Relaxed structures from a DFT study of the aqueous cleavage of the In-O bond of In(OH)2(H2O)-OZn(OH)(H2O)2 (a cluster model of an oxide of In, Ga, Zn or Sn, such as IGZO or ITO) by OH⁻; 3 further explicit waters, hydrolysis

They can include metastable forms and fragments. Learned potentials proposed many of the starting structures.

The reactants' complex (16 H, 1 In, 11 O and 1 Zn atoms, charge -1, singlet), relaxed in B3LYP-D4 in a continuum of water:
29
pbc="F F F"
O -0.935 0.269 3.015
Zn -0.961 -0.818 1.418
O -1.523 -2.662 1.113
O -2.091 0.32 0.073
O 0.828 -0.928 0.492
In 0.649 -0.952 -1.631
O 1.281 1.098 -1.666
O -1.337 -0.638 -2.276
O -0.194 -3.072 -1.063
O 2.076 -1.79 -2.874
O -0.584 2.535 -0.304
O 0.456 2.355 2.268
O 2.573 1.389 0.707
H -0.528 -0.202 3.755
H -2.483 -2.739 1.021
H 1.434 -0.202 0.739
H -1.945 -0.078 -0.841
H -1.637 1.203 -0.013
H 1.596 1.391 -2.534
H -1.363 0.138 -2.856
H -0.783 -2.97 -0.225
H -0.777 -3.413 -1.759
H 1.924 -2.745 -2.934
H -0.195 2.589 0.598
H 0.104 2.065 -0.85
H -0.073 1.569 2.632
H 0.397 3.061 2.928
H 2.185 1.394 -0.206
H 1.905 1.832 1.273

The products' complex (16 H, 1 In, 11 O and 1 Zn atoms, charge -1, singlet), relaxed in B3LYP-D4 in a continuum of water:
29
pbc="F F F"
O 1.832 2.188 -3.272
Zn 0.861 1.007 -2.106
O 0.436 -0.848 -2.517
O 1.904 1.127 -0.317
O -0.918 1.77 -1.449
In -1.221 -0.821 1.036
O -1.889 0.841 2.21
O -1.885 -2.496 2.081
O -0.182 -2.23 -0.452
O 0.788 -0.272 1.517
O -0.811 2.929 0.998
O -2.375 -0.213 -0.629
O 2.154 -2.514 1.092
H 1.619 2.001 -4.198
H 1.138 -1.264 -3.037
H -0.817 2.273 -0.596
H 1.475 0.572 0.432
H 2.82 0.82 -0.391
H -2.854 0.917 2.163
H -2.364 -2.204 2.871
H 0.095 -1.696 -1.29
H 0.657 -2.524 -0.034
H 0.806 0.222 2.35
H -1.224 2.154 1.499
H 0.1 2.979 1.321
H -1.532 0.998 -1.197
H -2.363 -0.908 -1.304
H 2.028 -3.14 1.82
H 1.723 -1.667 1.397
